Relaxed crystal structures

MgMnF6 (Fm-3m), relaxed in PBE:
{"group": "Fm-3m", "cell": {"a": 7.656}, "sites": [["Mn", "4a", 0, 0, 0], ["Mg", "4b", 0.5, 0.5, 0.5], ["F", "24e", 0.2378, 0, 0]]}

NiMnF6 (Fm-3m), relaxed in PBE:
{"group": "Fm-3m", "cell": {"a": 7.622}, "sites": [["Mn", "4a", 0, 0, 0], ["Ni", "4b", 0.5, 0.5, 0.5], ["F", "24e", 0.2408, 0, 0]]}

CoAlF6 (Fm-3m), relaxed in PBE:
{"group": "Fm-3m", "cell": {"a": 7.519}, "sites": [["Al", "4a", 0, 0, 0], ["Co", "4b", 0.5, 0.5, 0.5], ["F", "24e", 0.2428, 0, 0]]}

CoAlF6 (Fm-3m), no spin, relaxed in PBE:
{"group": "Fm-3m", "cell": {"a": 7.347}, "sites": [["Al", "4a", 0, 0, 0], ["Co", "4b", 0.5, 0.5, 0.5], ["F", "24e", 0.2478, 0, 0]]}

AlCrF6 (Fm-3m), relaxed in PBE:
{"group": "Fm-3m", "cell": {"a": 7.484}, "sites": [["Al", "4a", 0, 0, 0], ["Cr", "4b", 0.5, 0.5, 0.5], ["F", "24e", 0.2435, 0, 0]]}

NbVF6 (Fm-3m), relaxed in PBE:
{"group": "Fm-3m", "cell": {"a": 8.075}, "sites": [["Nb", "4a", 0, 0, 0], ["V", "4b", 0.5, 0.5, 0.5], ["F", "24e", 0.2496, 0, 0]]}

AlBF6 (Fm-3m), relaxed in PBE:
{"group": "Fm-3m", "cell": {"a": 6.886}, "sites": [["Al", "4a", 0, 0, 0], ["B", "4b", 0.5, 0.5, 0.5], ["F", "24e", 0.2646, 0, 0]]}

AlMoF6 (Fm-3m), relaxed in PBE:
{"group": "Fm-3m", "cell": {"a": 7.768}, "sites": [["Al", "4a", 0, 0, 0], ["Mo", "4b", 0.5, 0.5, 0.5], ["F", "24e", 0.2347, 0, 0]]}

LiAsF6 (Fm-3m), relaxed in PBE:
{"group": "Fm-3m", "cell": {"a": 7.679}, "sites": [["As", "4a", 0, 0, 0], ["Li", "4b", 0.5, 0.5, 0.5], ["F", "24e", 0.2295, 0, 0]]}
